Relaxed point defects in PtMgCdO4 (Cc)

Each is one defect in a periodic cell, named by the atoms that it adds and removes. Nearby atoms may have rearranged, and its site needn't be the most stable one. Unless it was free, the lattice is the bulk crystal's, which may come from another functional.

Mg in place of one O atom (Cd12Mg13O47Pt12, charge +2), loosely relaxed in r2SCAN:
84
Lattice="0 8.8409 0 8.8485 0 -0.017 -4.2506 0 -13.1058" pbc="T T T"
Pt -3.095 2.253 -13.052
Pt 3.542 4.442 -13.107
O 1.112 8.664 -13.05
O 3.734 2.431 -13.03
O -3.287 4.281 -12.958
Cd 0.21 3.447 -11.854
Cd 4.67 7.811 -11.858
O -0.789 8.62 -11.159
O 3.657 4.242 -11.096
Mg -0.959 6.574 -11.116
O 1.074 6.733 -11.138
O -3.309 2.395 -11.049
O 3.264 0.138 -10.893
Mg 3.458 2.136 -10.946
Mg -3.126 4.456 -10.878
Mg 1.273 8.793 -10.945
O 1.357 2.012 -10.762
O -1.12 4.628 -10.737
O -2.917 6.499 -10.683
Cd -2.049 1.038 -10.012
Cd 2.359 5.504 -9.954
O 1.264 0.099 -8.857
O 3.189 1.954 -8.894
Mg -0.949 4.261 -8.853
Mg 3.37 8.757 -8.923
Pt 1.198 2.122 -8.777
Pt 5.877 6.737 -8.702
O 5.52 8.724 -8.664
O -0.833 2.262 -8.625
O 1.107 4.195 -8.642
O 3.567 6.721 -8.641
O 5.959 4.687 -8.483
Cd 4.327 3.369 -7.95
Cd -0.314 7.671 -8.044
O 3.61 8.672 -6.847
O 1.012 2.395 -6.682
O -0.853 4.297 -6.699
O 5.437 6.882 -6.681
Pt 5.611 0.083 -6.627
O 5.774 2.096 -6.598
Pt -1.046 2.233 -6.608
Pt 1.189 4.474 -6.62
O 1.331 6.494 -6.589
Pt 3.365 6.675 -6.641
O -1.228 0.235 -6.477
O 3.194 4.648 -6.493
Mg 6.14 5.061 -6.408
Cd 2.471 0.906 -5.475
O 5.544 4.392 -4.656
O 5.697 0.292 -4.629
O -1.219 2.252 -4.597
O 1.217 4.641 -4.606
O 3.179 6.615 -4.602
Mg -1.095 0.047 -4.356
Mg 5.537 2.328 -4.439
Mg 3.464 4.573 -4.4
Mg 1.157 6.84 -4.391
O 0.959 0.128 -4.237
O 3.43 2.47 -4.216
Cd -1.098 4.615 -4.233
O -0.918 6.833 -4.183
Cd 0.828 2.567 -3.911
Cd 4.545 7.797 -3.397
O 5.435 2.464 -2.4
O 3.574 4.31 -2.363
O 0.971 6.876 -2.322
O 7.933 8.748 -2.323
Mg 1.141 0.034 -2.196
Pt 3.427 2.282 -2.199
Mg 5.571 4.474 -2.188
Pt 7.807 6.733 -2.187
O 3.276 0.246 -2.08
O 5.77 6.555 -2.064
O 7.677 4.68 -2.035
O 1.411 2.111 -1.945
Cd 2.146 5.459 -1.275
Cd 6.629 1.144 -1.184
O 1.334 0.225 -0.102
O 3.229 2.068 -0.121
O 5.76 4.618 -0.124
O 7.602 6.492 -0.114
Pt 3.358 0.009 -0.049
Pt 5.551 6.649 -0.033
O 3.521 6.826 -0.049

Mg in place of one O atom (Cd12Mg13O47Pt12, charge +4), loosely relaxed in r2SCAN:
84
Lattice="0 8.8409 0 8.8485 0 -0.017 -4.2506 0 -13.1058" pbc="T T T"
Pt -0.903 0.037 -13.101
Pt -3.119 2.26 -13.096
Pt 3.504 4.435 -13.098
Mg -2.598 6.266 -13.105
Pt 1.282 6.65 -13.108
O 3.718 2.432 -13.023
O -3.278 4.338 -12.972
O -0.751 6.843 -12.986
O 1.097 8.658 -12.96
Cd 0.395 3.242 -12.118
Cd 4.568 7.985 -11.772
O -3.286 2.405 -11.091
O 3.489 4.247 -11.103
O 1.074 6.733 -11.098
O -0.779 8.824 -11.095
O -2.869 6.374 -10.996
Mg 1.276 0.031 -10.863
Mg 3.445 2.198 -10.856
O 3.23 0.236 -10.78
Mg -3.429 4.375 -10.825
Mg -0.87 6.904 -10.813
O 1.356 2.111 -10.683
Cd -2.052 1.156 -9.836
Cd 2.299 5.499 -9.833
O 5.906 4.557 -8.946
O -1.108 6.387 -8.926
Pt 5.709 6.586 -8.87
Mg 3.419 0.032 -8.795
O 1.373 0.201 -8.822
O 3.254 2.085 -8.81
Pt 1.243 2.21 -8.693
O 3.671 6.738 -8.669
O 5.54 8.617 -8.698
O -0.796 2.392 -8.557
O 1.066 4.248 -8.52
Mg -0.998 4.438 -8.463
Cd 4.569 3.338 -7.701
Cd 0.126 7.74 -7.712
O 5.514 6.74 -6.85
O 3.646 8.606 -6.737
O 1.052 2.35 -6.635
Pt 3.458 6.591 -6.615
Pt 5.662 8.791 -6.635
O -1.178 0.125 -6.489
O 5.834 1.949 -6.51
Pt -1.004 2.143 -6.529
O -0.793 4.192 -6.487
Pt 1.24 4.393 -6.491
O 3.256 4.575 -6.476
O 1.442 6.409 -6.486
Cd 2.372 0.949 -5.342
Cd 6.732 5.549 -5.269
O 5.776 0.049 -4.638
O -1.235 1.892 -4.568
O 3.305 6.453 -4.604
O 1.39 4.564 -4.462
Mg 5.606 2.145 -4.369
Mg 3.568 4.389 -4.427
Mg 1.264 6.706 -4.431
O 5.541 4.176 -4.3
Mg -0.982 8.752 -4.338
O 3.573 2.321 -4.209
O 1.047 8.644 -4.22
O -0.765 6.721 -4.088
Cd -0.144 3.266 -3.569
Cd 4.484 7.763 -3.358
Mg 1.156 0.038 -2.261
O 5.429 2.318 -2.284
O 3.627 4.198 -2.301
Mg 5.632 4.4 -2.318
O 7.978 8.652 -2.265
Pt 3.427 2.201 -2.229
Cd 1.621 4.699 -2.159
Pt 7.828 6.665 -2.123
O 3.229 0.169 -2.025
O 1.339 2.21 -2.046
O 7.774 4.612 -2.02
O 5.794 6.528 -2.047
O 1.012 6.76 -1.861
Cd 6.668 1.021 -1.149
O 5.756 4.629 -0.183
O 1.312 0.242 -0.104
O 3.181 2.07 -0.145
O 7.578 6.493 -0.068

Mg in place of one O atom (Cd12Mg13O47Pt12, charge -2), loosely relaxed in r2SCAN:
84
Lattice="0 8.8409 0 8.8485 0 -0.017 -4.2506 0 -13.1058" pbc="T T T"
O 3.671 2.382 -13.075
O -0.718 6.797 -13.05
Pt -0.928 8.811 -13.092
O -3.336 4.218 -12.998
O 1.092 8.635 -13.005
Cd 0.275 3.363 -11.898
Cd 4.628 7.751 -11.845
O 1.184 6.695 -11.227
O -3.406 2.372 -11.139
O 3.611 4.214 -11.146
O -0.794 8.616 -11.068
Mg 3.43 2.133 -10.877
Mg -3.127 4.417 -10.878
O -2.909 6.429 -10.852
Mg -0.837 6.452 -10.892
Mg 1.313 8.745 -10.896
O 3.298 0.125 -10.822
O 1.403 1.977 -10.751
O -1.117 4.459 -10.834
Cd -2.099 1.213 -10.071
Cd 2.289 5.348 -9.919
O -0.09 6.277 -8.956
O 5.912 4.626 -8.854
O 3.257 1.994 -8.802
Mg -0.882 4.428 -8.79
Pt 5.747 6.656 -8.832
O 1.25 8.817 -8.813
Mg 3.438 8.784 -8.805
Pt 1.232 2.032 -8.7
O 5.507 8.746 -8.663
O -0.821 2.207 -8.593
O 1.183 4.014 -8.54
O 3.13 6.778 -8.478
Cd -0.931 8.187 -8.454
Mg 1.298 6.971 -7.848
Cd 4.442 3.495 -7.726
O 5.786 6.9 -6.813
O 0.961 1.939 -6.726
O -0.803 4.188 -6.698
O 3.62 8.705 -6.671
Pt 5.624 0.055 -6.586
Pt -1.021 2.179 -6.552
O -1.2 0.168 -6.454
O 5.751 2.119 -6.477
Pt 1.198 4.514 -6.536
O 3.203 4.673 -6.365
Pt 3.287 6.706 -6.425
Cd 6.74 5.474 -5.452
Cd 2.341 1.022 -5.32
O 5.788 0.228 -4.589
O -1.169 2.084 -4.536
O 1.331 4.727 -4.519
Mg -0.975 0.012 -4.372
Mg 5.609 2.302 -4.396
O 3.249 6.542 -4.388
O 5.452 4.295 -4.29
Mg 3.427 4.495 -4.345
O 3.522 2.403 -4.163
Mg 1.228 6.705 -4.247
O -0.876 6.788 -4.193
O 1.017 8.685 -4.214
Cd 0.116 3.386 -3.443
Cd 4.553 7.847 -3.384
O 5.387 2.365 -2.299
O 3.531 4.237 -2.275
Mg 5.581 4.424 -2.331
O 7.929 8.656 -2.304
Mg 1.131 0 -2.25
Pt 3.375 2.231 -2.188
Pt 7.808 6.64 -2.231
O 0.968 6.801 -2.212
O 7.68 4.593 -2.08
O 5.768 6.508 -2.127
O 3.235 0.187 -2.019
O 1.324 2.101 -2.044
Cd 6.61 1.035 -1.188
Cd 2.211 5.456 -1.153
O 5.739 4.591 -0.207
O 7.595 6.442 -0.164
O 1.294 0.176 -0.121
O 3.149 2.021 -0.104
Pt 5.553 6.617 -0.079
Pt 1.091 2.204 -0.017
Pt 7.755 4.399 -0.042

Mg in place of one O atom (Cd12Mg13O47Pt12, charge +3, atomic moments summing to 0.9 μB), loosely relaxed in r2SCAN:
84
Lattice="0 8.8409 0 8.8485 0 -0.017 -4.2506 0 -13.1058" pbc="T T T"
Pt -0.882 0.04 -13.101
O -3.292 4.274 -13.068
Pt 3.511 4.42 -13.112
Pt 1.329 6.658 -13.106
O -0.676 6.865 -13.06
O 3.712 2.405 -13.025
O 1.133 8.671 -12.956
Cd 0.403 3.231 -12.116
Cd 4.67 7.834 -11.539
O -2.732 6.265 -11.353
O -3.257 2.41 -11.106
O 3.522 4.25 -11.114
O 1.091 6.726 -11.099
O -0.76 8.813 -11.094
Mg 1.307 0.01 -10.859
Mg 3.484 2.185 -10.856
Mg -3.376 4.415 -10.895
Mg -0.884 6.872 -10.87
O 3.283 0.208 -10.767
O 1.392 2.095 -10.7
Cd -2.076 1.115 -9.827
Cd 2.347 5.518 -9.82
O 5.901 4.558 -8.994
O -1.107 6.392 -8.974
O 1.374 0.202 -8.815
O 3.256 2.089 -8.803
Pt 5.702 6.592 -8.815
Mg 3.421 0.033 -8.746
Pt 1.244 2.213 -8.711
O -0.799 2.392 -8.586
O 3.652 6.748 -8.568
O 5.527 8.634 -8.606
O 1.07 4.254 -8.54
Mg -1.009 4.453 -8.505
Cd 4.561 3.395 -7.731
Cd 0.084 7.737 -7.734
O 1.039 2.356 -6.658
O 3.606 8.639 -6.665
Pt -1.024 2.152 -6.557
O 5.433 6.81 -6.569
Pt 5.623 8.821 -6.561
O -1.208 0.134 -6.482
O 5.818 1.996 -6.526
O -0.81 4.2 -6.526
Pt 1.223 4.404 -6.505
O 1.388 6.416 -6.468
Pt 3.42 6.622 -6.529
O 3.241 4.595 -6.447
Cd 2.326 1.002 -5.323
Cd 6.72 5.539 -5.278
O 5.756 0.102 -4.564
O -1.255 1.897 -4.597
O 1.353 4.556 -4.476
O 3.253 6.449 -4.521
Mg 5.59 2.164 -4.362
Mg 3.565 4.403 -4.407
Mg 1.234 6.714 -4.386
O 5.541 4.181 -4.267
Mg -0.998 8.761 -4.339
O 3.563 2.344 -4.195
O 1.022 8.663 -4.225
O -0.793 6.731 -4.1
Cd -0.217 3.298 -3.603
Cd 4.485 7.752 -3.342
Mg 1.157 0.04 -2.265
O 5.426 2.332 -2.256
O 3.621 4.21 -2.279
Mg 5.622 4.409 -2.294
O 7.99 8.644 -2.272
Pt 3.422 2.206 -2.216
Cd 1.583 4.615 -2.19
O 1.324 2.179 -2.064
Pt 7.843 6.656 -2.134
O 3.233 0.176 -2.025
O 7.754 4.603 -2.034
O 5.819 6.535 -2.037
O 1.044 6.733 -2.008
Cd 6.684 1.013 -1.157
O 5.757 4.638 -0.166
Mg 1.721 6.313 -0.172
O 1.332 0.186 -0.077
O 3.174 2.074 -0.137
O 7.624 6.471 -0.069
Pt 1.126 2.218 -0.004

Mg in place of one O atom (Cd12Mg13O47Pt12, charge -1, atomic moments summing to 1 μB), loosely relaxed in r2SCAN:
84
Lattice="0 8.8409 0 8.8485 0 -0.017 -4.2506 0 -13.1058" pbc="T T T"
O 3.675 2.381 -13.079
Pt -0.928 8.807 -13.094
O -3.33 4.216 -13.003
O -0.714 6.795 -13.048
O 1.091 8.637 -13.006
Cd 0.272 3.363 -11.908
Cd 4.639 7.754 -11.844
O 3.629 4.209 -11.154
O 1.182 6.71 -11.223
O -3.403 2.376 -11.141
O -0.793 8.625 -11.064
Mg 3.434 2.13 -10.886
Mg -3.116 4.422 -10.881
Mg -0.83 6.458 -10.894
Mg 1.311 8.755 -10.899
O 3.295 0.123 -10.822
O -1.106 4.465 -10.828
O -2.897 6.446 -10.806
O 1.397 1.983 -10.726
Cd -2.076 1.245 -10.081
Cd 2.302 5.349 -9.97
O -0.122 6.303 -8.938
O 1.238 0.017 -8.789
O 3.254 1.993 -8.801
Mg -0.877 4.444 -8.792
O 5.919 4.634 -8.843
Pt 5.719 6.655 -8.807
Mg 3.441 8.788 -8.819
Pt 1.236 2.071 -8.695
O 5.501 8.751 -8.652
O -0.814 2.245 -8.58
O 1.207 4.054 -8.551
O 3.113 6.764 -8.501
Cd -0.958 8.219 -8.47
Mg 1.295 7.024 -7.911
Cd 4.488 3.448 -7.765
O 5.6 6.886 -6.777
O 0.981 2.122 -6.688
O -0.77 4.222 -6.686
O 3.581 8.656 -6.674
Pt 5.591 0.058 -6.574
O -1.232 0.197 -6.459
O 5.765 2.103 -6.472
Pt -1.025 2.207 -6.54
Pt 1.258 4.511 -6.536
Pt 3.299 6.62 -6.459
O 3.247 4.614 -6.374
Cd 6.73 5.472 -5.442
Cd 2.33 1.02 -5.324
O 5.77 0.215 -4.582
O -1.168 2.084 -4.531
O 1.352 4.697 -4.526
Mg -0.985 0.006 -4.369
Mg 5.61 2.289 -4.377
O 3.256 6.508 -4.427
O 5.455 4.283 -4.289
Mg 3.442 4.462 -4.325
O 3.524 2.382 -4.166
Mg 1.225 6.681 -4.226
O -0.876 6.777 -4.204
O 1.016 8.66 -4.242
Cd 0.117 3.379 -3.419
Cd 4.537 7.824 -3.375
O 5.387 2.357 -2.293
O 3.532 4.224 -2.271
Mg 5.583 4.413 -2.32
O 7.931 8.649 -2.315
Mg 1.129 8.833 -2.257
Pt 3.377 2.218 -2.187
Pt 7.805 6.635 -2.234
O 0.968 6.791 -2.213
O 7.679 4.591 -2.083
O 5.766 6.501 -2.123
O 3.231 0.174 -2.019
O 1.326 2.088 -2.046
Cd 6.617 1.027 -1.19
Cd 2.22 5.452 -1.149
O 5.746 4.594 -0.2
O 7.6 6.443 -0.168
O 1.296 0.173 -0.122
O 3.15 2.016 -0.106
Pt 5.556 6.621 -0.076
Pt 1.092 2.201 -0.02
Pt 7.763 4.397 -0.048

Mg in place of one Pt atom (Cd12Mg13O48Pt11, charge -2), loosely relaxed in r2SCAN:
84
Lattice="0 8.8409 0 8.8485 0 -0.017 -4.2506 0 -13.1058" pbc="T T T"
Mg -3.149 2.182 -13.077
O -0.731 6.784 -13.054
O 3.624 2.383 -13.041
O -3.333 4.253 -12.983
O 1.117 8.626 -13.01
Cd 0.179 3.335 -11.962
Cd 4.674 7.832 -11.959
O 3.632 4.211 -11.141
O 1.116 6.728 -11.113
O -0.778 8.621 -11.137
Mg 3.529 2.127 -10.965
O -3.308 2.317 -11.045
Mg -3.117 4.329 -10.942
Mg -0.948 6.555 -10.936
Mg 1.303 8.796 -10.931
O 3.301 0.102 -10.841
O -1.094 4.557 -10.84
O 1.408 2.028 -10.746
O -3.027 6.443 -10.731
Cd -2.041 1.066 -9.979
Cd 2.405 5.468 -9.968
Mg 3.447 0.002 -8.868
O 3.256 2.045 -8.857
Mg -0.981 4.415 -8.868
O 5.826 4.604 -8.859
O 1.391 0.173 -8.85
Pt 1.25 2.188 -8.768
O -1.156 6.476 -8.845
Pt 5.679 6.611 -8.771
O -0.796 2.32 -8.601
O 1.118 4.237 -8.625
O 3.626 6.741 -8.607
O 5.541 8.656 -8.622
Cd 4.49 3.378 -7.771
Cd 0.054 7.815 -7.724
O 1.037 2.409 -6.687
O -0.81 4.261 -6.728
O 5.466 6.829 -6.687
O 3.609 8.678 -6.722
Pt 5.631 0.037 -6.586
Pt -1.013 2.24 -6.561
Pt 1.211 4.456 -6.585
Pt 3.416 6.654 -6.568
O 5.813 2.054 -6.509
O 3.226 4.632 -6.451
O 1.393 6.473 -6.506
O -1.204 0.22 -6.43
Cd 2.321 1.036 -5.322
Cd 6.761 5.435 -5.347
O 5.743 0.224 -4.589
O -1.192 2.149 -4.553
O 1.309 4.647 -4.591
O 3.238 6.555 -4.56
Mg 5.585 2.294 -4.357
Mg 1.164 6.711 -4.354
Mg -1.02 0.066 -4.328
O 5.399 4.301 -4.296
Mg 3.397 4.472 -4.341
O 0.975 8.703 -4.294
O 3.507 2.412 -4.236
O -0.92 6.824 -4.219
Cd 4.532 7.799 -3.356
Cd 0.151 3.341 -3.316
O 5.384 2.359 -2.332
O 3.488 4.249 -2.303
Mg 5.546 4.395 -2.277
O 0.949 6.779 -2.332
O 7.9 8.662 -2.316
Mg 1.117 0.022 -2.243
Pt 3.35 2.224 -2.213
Pt 7.789 6.644 -2.231
O 3.232 0.176 -2.082
O 1.33 2.078 -2.062
O 7.652 4.597 -2.086
O 5.737 6.5 -2.06
Cd 6.626 1.099 -1.132
Cd 2.143 5.454 -1.132
O 1.332 0.107 -0.178
O 3.234 2.005 -0.18
O 5.725 4.581 -0.172
O 7.594 6.455 -0.169
Pt 7.773 4.379 -0.036
Pt 5.542 6.605 -0.02
Pt 3.333 8.821 -0.039

Mg in place of one Pt atom (Cd12Mg13O48Pt11, charge -1, atomic moments summing to 0.9 μB), loosely relaxed in r2SCAN:
84
Lattice="0 8.8409 0 8.8485 0 -0.017 -4.2506 0 -13.1058" pbc="T T T"
Mg -3.146 2.179 -13.074
O 3.626 2.384 -13.051
O -0.726 6.786 -13.054
O -3.35 4.249 -13.004
O 1.114 8.623 -13.017
Cd 4.678 7.844 -11.957
Cd 0.179 3.338 -11.948
O 3.611 4.207 -11.157
O -3.314 2.327 -11.055
O 1.115 6.728 -11.115
O -0.79 8.632 -11.145
Mg 3.523 2.12 -10.962
Mg -3.116 4.334 -10.938
Mg -0.951 6.558 -10.932
Mg 1.3 8.795 -10.925
O 3.297 0.102 -10.846
O -1.101 4.561 -10.847
O 1.406 2.03 -10.746
O -3.033 6.446 -10.737
Cd -2.047 1.076 -9.968
Cd 2.402 5.476 -9.952
Mg 3.445 0.003 -8.867
O 1.387 0.175 -8.85
O 3.253 2.047 -8.862
Mg -0.984 4.419 -8.866
O 5.82 4.607 -8.864
O -1.159 6.478 -8.852
Pt 1.248 2.188 -8.768
Pt 5.677 6.613 -8.776
O -0.799 2.322 -8.598
O 1.118 4.236 -8.626
O 3.626 6.742 -8.606
O 5.542 8.657 -8.623
Cd 4.488 3.377 -7.773
Cd 0.052 7.812 -7.726
O 1.039 2.408 -6.688
O -0.811 4.26 -6.726
O 5.467 6.827 -6.692
O 3.612 8.677 -6.725
Pt 5.634 0.037 -6.587
Pt -1.012 2.237 -6.56
Pt 1.212 4.456 -6.586
Pt 3.416 6.653 -6.57
O 5.813 2.055 -6.507
O 3.227 4.631 -6.45
O 1.394 6.472 -6.506
O -1.202 0.219 -6.429
Cd 6.752 5.429 -5.356
Cd 2.32 1.025 -5.343
O 5.741 0.225 -4.589
O 1.308 4.644 -4.591
O 3.238 6.553 -4.56
O -1.191 2.146 -4.549
Mg 5.59 2.284 -4.361
Mg 1.167 6.706 -4.358
Mg -1.023 0.063 -4.332
O 5.397 4.29 -4.275
Mg 3.393 4.479 -4.344
O 0.976 8.705 -4.283
O 3.492 2.41 -4.217
O -0.925 6.816 -4.211
Cd 4.539 7.79 -3.367
Cd 0.152 3.338 -3.33
O 5.37 2.355 -2.314
O 3.483 4.242 -2.292
Mg 5.548 4.402 -2.272
O 0.948 6.776 -2.327
O 7.902 8.657 -2.312
Mg 1.122 0.011 -2.248
Pt 3.356 2.226 -2.215
Pt 7.79 6.645 -2.227
O 3.247 0.18 -2.084
O 1.357 2.081 -2.073
O 7.67 4.595 -2.07
O 5.744 6.502 -2.054
Cd 6.631 1.087 -1.129
Cd 2.15 5.467 -1.126
O 1.343 0.118 -0.185
O 3.245 2.008 -0.189
O 5.739 4.586 -0.159
O 7.601 6.455 -0.165
Pt 7.77 4.375 -0.031
Pt 5.549 6.61 -0.015
Pt 3.338 8.82 -0.04

Cd in place of one O atom (Cd13Mg12O47Pt12, charge +2), loosely relaxed in r2SCAN:
84
Lattice="0 8.8409 0 8.8485 0 -0.017 -4.2506 0 -13.1058" pbc="T T T"
Pt -3.152 2.172 -13.102
O 3.682 2.357 -13.049
O -3.329 4.191 -12.965
O 1.077 8.592 -13.037
Cd 0.191 3.375 -11.897
Cd 4.607 7.792 -11.885
Mg -1.021 6.471 -11.192
O -3.368 2.304 -11.103
O 3.593 4.179 -11.123
O 1.034 6.689 -11.108
O -0.836 8.557 -11.146
Mg 1.247 8.75 -10.968
Mg 3.413 2.11 -10.916
Mg -3.177 4.371 -10.873
O 3.221 0.094 -10.845
O 1.318 1.953 -10.755
O -1.139 4.554 -10.792
O -2.992 6.446 -10.756
Cd -2.093 1.042 -10.015
Cd 2.348 5.442 -9.94
O 3.169 1.984 -8.851
Mg -1.047 4.245 -8.855
Mg 3.407 8.778 -8.892
O 1.186 0.057 -8.753
Pt 1.159 2.14 -8.768
O 5.841 4.603 -8.827
Pt 5.765 6.628 -8.764
O -0.885 2.248 -8.613
O 1.06 4.167 -8.64
O 3.565 6.683 -8.626
O 5.495 8.669 -8.643
Cd -0.621 7.559 -8.513
Cd 4.419 3.367 -7.798
O -0.848 4.241 -6.751
O 3.529 8.635 -6.75
O 0.966 2.348 -6.699
O 5.432 6.819 -6.72
Pt 5.562 0.025 -6.614
Pt -1.087 2.219 -6.575
Pt 1.174 4.404 -6.594
O 1.348 6.435 -6.569
Pt 3.382 6.599 -6.613
Cd 1.063 8.794 -6.568
O -1.267 0.176 -6.502
O 5.739 2.041 -6.517
O 3.188 4.597 -6.452
Cd 6.746 5.447 -5.392
Cd 3.015 0.552 -4.684
O 5.58 0.221 -4.6
O -1.239 2.092 -4.567
O 1.301 4.617 -4.6
O 3.185 6.623 -4.583
Mg 5.592 2.358 -4.365
Mg 3.395 4.498 -4.351
Mg 1.112 6.617 -4.356
O 0.981 8.704 -4.417
Mg -1.142 0.04 -4.326
O 5.4 4.352 -4.27
O -0.942 6.825 -4.192
O 3.523 2.476 -4.144
Cd 0.102 3.314 -3.396
Cd 4.636 7.588 -3.286
O 5.393 2.363 -2.293
O 3.526 4.258 -2.265
Mg 5.585 4.381 -2.271
O 0.966 6.814 -2.333
O 7.911 8.655 -2.333
Mg 1.088 8.84 -2.254
Pt 3.383 2.257 -2.17
Pt 7.816 6.627 -2.211
O 3.239 0.179 -2.113
O 7.704 4.584 -2.062
O 1.331 2.084 -2.037
O 5.805 6.427 -2.009
Cd 6.611 1.038 -1.157
Cd 2.106 5.414 -1.219
O 1.291 0.146 -0.159
O 3.151 1.985 -0.112
O 5.744 4.553 -0.145
O 7.602 6.413 -0.129
O 3.519 6.762 -0.069
Pt 3.315 8.781 -0.06
Pt 7.762 4.366 -0.017
Pt 5.545 6.57 -0.011

Cd in place of one O atom (Cd13Mg12O47Pt12, charge +4), loosely relaxed in r2SCAN:
84
Lattice="0 8.8409 0 8.8485 0 -0.017 -4.2506 0 -13.1058" pbc="T T T"
Pt 1.273 6.713 -13.1
Cd 1.353 2.52 -12.983
O 3.672 2.467 -13.02
O -0.753 6.895 -12.984
O 1.073 8.769 -12.982
O -3.318 4.29 -12.947
Cd 4.59 7.868 -11.934
O -0.807 0.089 -11.093
O -3.051 2.502 -11.076
O 3.513 4.249 -11.113
O 1.039 6.806 -11.089
Cd -0.798 2.769 -11.039
Mg 1.336 0.001 -10.871
Mg -3.438 4.544 -10.881
Mg -0.959 6.942 -10.866
O 3.331 0.246 -10.798
O 1.272 2.17 -10.8
Mg 3.536 2.214 -10.845
O -2.94 6.477 -10.776
Cd 2.283 5.517 -9.896
Cd -2.238 0.891 -9.682
O 5.897 4.583 -8.953
O 1.346 0.227 -8.852
O -1.146 6.488 -8.901
Mg 3.362 0.019 -8.776
O 3.23 2.105 -8.83
Pt 5.662 6.594 -8.773
Pt 1.217 2.24 -8.741
O -0.853 2.401 -8.662
O 1.011 4.272 -8.612
O 3.619 6.722 -8.621
Mg -1.02 4.548 -8.456
O 5.396 8.588 -8.523
Cd 4.527 3.399 -7.713
Cd 0.115 7.791 -7.66
O 1.017 2.387 -6.72
O 5.446 6.783 -6.71
O 3.589 8.642 -6.661
Pt 3.398 6.617 -6.577
O -1.229 0.201 -6.477
O 5.796 2.019 -6.487
Pt -1.037 2.217 -6.541
O -0.827 4.243 -6.53
Pt 1.203 4.434 -6.542
O 3.212 4.604 -6.48
O 1.388 6.432 -6.479
Pt 5.601 8.838 -6.518
Cd 2.328 1.073 -5.347
Cd 6.697 5.509 -5.26
O -1.175 2.085 -4.563
O 1.354 4.584 -4.567
O 3.229 6.467 -4.59
O 5.786 0.211 -4.51
Mg -0.922 0.02 -4.411
Mg 5.604 2.306 -4.395
Mg 3.407 4.435 -4.361
Mg 1.196 6.671 -4.353
O 5.409 4.265 -4.252
O 1.056 8.677 -4.308
O 3.548 2.375 -4.167
O -0.856 6.802 -4.201
Cd 4.386 7.781 -3.479
Cd 0.035 3.415 -3.372
O 8.043 8.657 -2.373
Mg 1.177 0.012 -2.316
O 3.49 4.284 -2.291
Mg 5.533 4.567 -2.308
O 0.979 6.792 -2.302
Pt 3.316 2.29 -2.202
Pt 7.831 6.677 -2.235
O 5.335 2.438 -2.107
O 3.252 0.226 -2.035
O 1.276 2.128 -2.046
O 7.643 4.654 -2.042
O 5.751 6.67 -2.041
Cd 6.244 0.525 -1.817
Cd 2.208 5.523 -1.161
O 1.292 0.243 -0.157
O 5.727 4.71 -0.161
O 7.577 6.533 -0.151
O 3.141 2.114 -0.121
Pt 3.296 0.063 -0.01
Pt 1.09 2.267 -0.024
Pt 7.755 4.496 -0.022

Cd in place of one O atom (Cd13Mg12O47Pt12, charge -2), loosely relaxed in r2SCAN:
84
Lattice="0 8.8409 0 8.8485 0 -0.017 -4.2506 0 -13.1058" pbc="T T T"
O -3.564 3.991 -13.058
O 1.264 8.757 -12.958
O 2.895 2.524 -12.897
Cd 0.927 3.288 -12.035
O -2.682 6.068 -11.758
Cd 4.819 7.73 -11.82
Cd -1.53 3.335 -11.557
O 3.282 4.271 -11.156
O 1.093 6.737 -11.163
O -3.458 2.283 -11.068
Mg -0.946 6.707 -11.105
O -0.762 8.715 -11.137
Mg 5.162 4.598 -10.977
Mg 3.43 2.028 -10.929
Mg 1.354 8.735 -10.872
O 3.4 8.837 -10.765
O 1.448 1.851 -10.585
Cd -2.136 0.958 -9.88
Cd 2.272 5.614 -9.781
O 5.803 4.536 -9.096
O -1.133 6.371 -9.115
Pt 5.681 6.563 -8.854
O 3.27 2.023 -8.781
Mg -1.027 4.375 -8.781
Mg 3.475 8.803 -8.763
O 1.409 0.093 -8.744
Pt 1.253 2.109 -8.673
O -0.816 2.263 -8.585
O 1.068 4.175 -8.617
O 3.665 6.723 -8.505
O 5.549 8.583 -8.513
Cd -0.097 7.739 -7.787
Cd 4.487 3.464 -7.75
O -0.85 4.268 -6.732
O 5.812 2.112 -6.553
O 1.015 2.419 -6.622
Pt 1.176 4.467 -6.578
O 1.331 6.474 -6.579
O 3.596 8.707 -6.638
Pt 5.611 0.06 -6.488
Pt -1.027 2.244 -6.545
Pt 3.391 6.688 -6.481
O -1.21 0.222 -6.4
O 3.188 4.659 -6.425
O 5.342 6.96 -6.122
Cd 2.32 1.082 -5.3
Cd 6.787 5.473 -5.336
O 1.248 4.677 -4.596
O 5.76 0.366 -4.515
O -1.182 2.217 -4.532
O 3.132 6.577 -4.495
Mg 5.563 2.399 -4.41
Mg 1.134 6.733 -4.368
Mg -0.987 0.123 -4.315
O 3.463 2.501 -4.255
O 5.338 4.394 -4.338
Mg 3.327 4.528 -4.312
O 1.003 8.73 -4.269
O -0.898 6.886 -4.243
Cd 4.55 7.794 -3.477
Cd 0.19 3.352 -3.267
O 5.435 2.504 -2.411
Mg 5.497 4.533 -2.363
O 3.422 4.329 -2.266
O 1.021 6.738 -2.322
Pt 7.858 6.7 -2.26
O 8.028 8.699 -2.311
Mg 1.248 8.798 -2.263
Pt 3.451 2.296 -2.222
O 3.391 0.238 -2.094
O 7.642 4.644 -2.127
O 5.82 6.662 -2.102
O 1.405 2.026 -2.033
Cd 6.637 1.107 -1.321
Cd 2.095 5.48 -0.895
O 5.648 4.812 -0.354
O 1.476 0.077 -0.184
O 3.745 2.042 -0.244
O 7.703 6.521 -0.218
Pt 3.492 0.062 -0.058
Pt 0.976 2.025 -0.053
Pt 7.607 4.441 -0.094
Pt 5.631 6.758 -0.078
O 3.654 6.883 -0.056
